Relaxed crystal structures

Pb3Zr6N4 (P63/mmc), relaxed in r2SCAN:
{"group": "P6_3/mmc", "cell": {"a": 3.278, "c": 48.694}, "sites": [["Pb", "4f", "1/3", "2/3", 0.0369], ["Zr", "4e", 0, 0, 0.0916], ["N", "4f", "2/3", "1/3", 0.1182], ["Zr", "4f", "1/3", "2/3", 0.1448], ["N", "4e", 0, 0, 0.1714], ["Zr", "4f", "2/3", "1/3", 0.1987], ["Pb", "2c", "1/3", "2/3", 0.25]]}

Pb3Th2Zr4N4 (P63/mmc), no spin, relaxed in r2SCAN:
{"group": "P6_3/mmc", "cell": {"a": 3.416, "c": 48.427}, "sites": [["Pb", "4f", "1/3", "2/3", 0.0311], ["Zr", "4e", 0, 0, 0.0839], ["N", "4f", "2/3", "1/3", 0.1077], ["Th", "4f", "1/3", "2/3", 0.1418], ["N", "4e", 0, 0, 0.1762], ["Zr", "4f", "2/3", "1/3", 0.199], ["Pb", "2c", "1/3", "2/3", 0.25]]}

Tl3Hf2Zr4N4 (P-6m2), relaxed in r2SCAN:
{"group": "P-6m2", "cell": {"a": 3.248, "c": 23.396}, "sites": [["Tl", "2h", "1/3", "2/3", 0.062], ["Zr", "2g", 0, 0, 0.1693], ["N", "2i", "2/3", "1/3", 0.2276], ["Hf", "2h", "1/3", "2/3", 0.2812], ["N", "2g", 0, 0, 0.3346], ["Zr", "2i", "2/3", "1/3", 0.3926], ["Tl", "1d", "1/3", "2/3", 0.5]]}

Pb3Zr6N4 (P-6m2), no spin, relaxed in r2SCAN:
{"group": "P-6m2", "cell": {"a": 3.272, "c": 24.356}, "sites": [["Pb", "2h", "1/3", "2/3", 0.0736], ["Zr", "2g", 0, 0, 0.1823], ["N", "2i", "2/3", "1/3", 0.2362], ["Zr", "2h", "1/3", "2/3", 0.2893], ["N", "2g", 0, 0, 0.3423], ["Zr", "2i", "2/3", "1/3", 0.3972], ["Pb", "1d", "1/3", "2/3", 0.5]]}

Li2Zr3N4 (R-3m), relaxed in r2SCAN:
{"group": "R-3m", "cell": {"a": 3.258, "c": 32.221}, "sites": [["Zr", "3a", 0, 0, 0], ["Zr", "6c", 0, 0, 0.4155], ["N", "6c", 0, 0, 0.2912], ["N", "6c", 0, 0, 0.1201], ["Li", "6c", 0, 0, 0.1865]]}

Na3Zr6N8 (P-3m1), relaxed in r2SCAN:
{"group": "P-3m1", "cell": {"a": 3.265, "c": 25.325}, "sites": [["Na", "1a", 0, 0, 0], ["N", "2d", "1/3", "2/3", 0.0693], ["Zr", "2d", "2/3", "1/3", 0.1085], ["N", "2c", 0, 0, 0.1657], ["Zr", "2d", "1/3", "2/3", 0.2177], ["N", "2d", "2/3", "1/3", 0.2696], ["Zr", "2c", 0, 0, 0.3259], ["N", "2d", "1/3", "2/3", 0.3667], ["Na", "2d", "2/3", "1/3", 0.4324]]}

Li2Zr3N4 (P63mc), relaxed in r2SCAN:
{"group": "P6_3mc", "cell": {"a": 3.249, "c": 21.812}, "sites": [["Li", "2b", "1/3", "2/3", 0.0306], ["N", "2b", "2/3", "1/3", 0.0719], ["Zr", "2a", 0, 0, 0.1275], ["N", "2b", "1/3", "2/3", 0.1872], ["Zr", "2b", "2/3", "1/3", 0.2497], ["N", "2a", 0, 0, 0.3117], ["Zr", "2b", "1/3", "2/3", 0.3709], ["N", "2b", "2/3", "1/3", 0.4278], ["Li", "2a", 0, 0, 0.4654]]}

Li2Zr3N4 (P3m1), relaxed in r2SCAN:
{"group": "P3m1", "cell": {"a": 3.237, "c": 11.064}, "sites": [["Li", "1b", "1/3", "2/3", 0.06], ["N", "1c", "2/3", "1/3", 0.1367], ["Zr", "1a", 0, 0, 0.2488], ["N", "1b", "1/3", "2/3", 0.3681], ["Zr", "1c", "2/3", "1/3", 0.4874], ["N", "1a", 0, 0, 0.6197], ["Zr", "1c", "2/3", "1/3", 0.7461], ["N", "1b", "1/3", "2/3", 0.8545], ["Li", "1a", 0, 0, 0.934]]}

Li2Zr3N4 (P-3m1), relaxed in r2SCAN:
{"group": "P-3m1", "cell": {"a": 3.228, "c": 13.44}, "sites": [["Zr", "1a", 0, 0, 0], ["N", "2d", "1/3", "2/3", 0.1005], ["Zr", "2d", "2/3", "1/3", 0.2016], ["N", "2c", 0, 0, 0.2862], ["Li", "2d", "1/3", "2/3", 0.3668]]}

Li2Zr3N4 (R3m), relaxed in r2SCAN:
{"group": "R3m", "cell": {"a": 3.238, "c": 32.888}, "sites": [["Zr", "3a", 0, 0, 0], ["Zr", "3a", 0, 0, 0.7477], ["Zr", "3a", 0, 0, 0.585], ["N", "3a", 0, 0, 0.3765], ["N", "3a", 0, 0, 0.29], ["N", "3a", 0, 0, 0.1189], ["N", "3a", 0, 0, 0.8813], ["Li", "3a", 0, 0, 0.4774], ["Li", "3a", 0, 0, 0.1872]]}

Li2Zr3N4 (P3m1), relaxed in r2SCAN:
{"group": "P3m1", "cell": {"a": 3.247, "c": 21.713}, "sites": [["Li", "1c", "2/3", "1/3", 0.03], ["N", "1a", 0, 0, 0.0713], ["Zr", "1b", "1/3", "2/3", 0.1275], ["N", "1c", "2/3", "1/3", 0.1853], ["Zr", "1a", 0, 0, 0.2509], ["N", "1c", "2/3", "1/3", 0.3163], ["Zr", "1b", "1/3", "2/3", 0.3737], ["N", "1a", 0, 0, 0.4304], ["Li", "1c", "2/3", "1/3", 0.47], ["Li", "1a", 0, 0, 0.5289], ["N", "1c", "2/3", "1/3", 0.5689], ["Zr", "1b", "1/3", "2/3", 0.6252], ["N", "1a", 0, 0, 0.6849], ["Zr", "1c", "2/3", "1/3", 0.7476], ["N", "1b", "1/3", "2/3", 0.8101], ["Zr", "1a", 0, 0, 0.8697], ["N", "1c", "2/3", "1/3", 0.9266], ["Li", "1b", "1/3", "2/3", 0.9647]]}

Li2Zr3N4 (P3m1), relaxed in PBEsol:
{"group": "P3m1", "cell": {"a": 3.224, "c": 21.61}, "sites": [["Li", "1c", "2/3", "1/3", 0.03], ["N", "1a", 0, 0, 0.0711], ["Zr", "1b", "1/3", "2/3", 0.1274], ["N", "1c", "2/3", "1/3", 0.1858], ["Zr", "1a", 0, 0, 0.2502], ["N", "1c", "2/3", "1/3", 0.3145], ["Zr", "1b", "1/3", "2/3", 0.3726], ["N", "1a", 0, 0, 0.4294], ["Li", "1c", "2/3", "1/3", 0.4689], ["Li", "1a", 0, 0, 0.529], ["N", "1c", "2/3", "1/3", 0.5686], ["Zr", "1b", "1/3", "2/3", 0.6251], ["N", "1a", 0, 0, 0.6849], ["Zr", "1c", "2/3", "1/3", 0.7472], ["N", "1b", "1/3", "2/3", 0.8092], ["Zr", "1a", 0, 0, 0.8688], ["N", "1c", "2/3", "1/3", 0.926], ["Li", "1b", "1/3", "2/3", 0.964]]}
